Relaxed crystal structures

TlOs3O9 (P6mm), relaxed in r2SCAN:
{"group": "P6mm", "cell": {"a": 7.304, "c": 3.713}, "sites": [["Tl", "1a", 0, 0, 0], ["Os", "3c", 0.5, 0, 0.2819], ["O", "3c", 0.5, 0, 0.7806], ["O", "6e", 0.2069, 0.7931, 0.2787]]}

Os2ReO6 (P42/mnm), relaxed in PBEsol:
{"group": "P4_2/mnm", "cell": {"a": 4.518, "c": 9.409}, "sites": [["Re", "2a", 0, 0, 0], ["Os", "4e", 0, 0, 0.3316], ["O", "4f", 0.3079, 0.3079, 0], ["O", "8j", 0.3048, 0.3048, 0.3366]]}

HgOs3O9 (P6/mmm), relaxed in r2SCAN:
{"group": "P6/mmm", "cell": {"a": 7.267, "c": 3.712}, "sites": [["Hg", "1b", 0, 0, 0.5], ["Os", "3f", 0.5, 0, 0], ["O", "3g", 0.5, 0, 0.5], ["O", "6l", 0.2085, 0.417, 0]]}

HgOs2O6 (Fd-3m), relaxed in r2SCAN:
{"group": "Fd-3m", "origin": 2, "cell": {"a": 10.071}, "sites": [["Hg", "8b", 0.375, 0.375, 0.375], ["Os", "16c", 0, 0, 0], ["O", "48f", 0.3139, 0.125, 0.125]]}

AgOs3O9 (P6/mmm), relaxed in PBEsol:
{"group": "P6/mmm", "cell": {"a": 7.275, "c": 3.705}, "sites": [["Ag", "1a", 0, 0, 0], ["Os", "3f", 0.5, 0, 0], ["O", "3g", 0.5, 0, 0.5], ["O", "6l", 0.2061, 0.4122, 0]]}

AuOs3O9 (P6/mmm), relaxed in r2SCAN:
{"group": "P6/mmm", "cell": {"a": 7.278, "c": 3.698}, "sites": [["Au", "1a", 0, 0, 0], ["Os", "3f", 0.5, 0, 0], ["O", "3g", 0.5, 0, 0.5], ["O", "6l", 0.2052, 0.4104, 0]]}
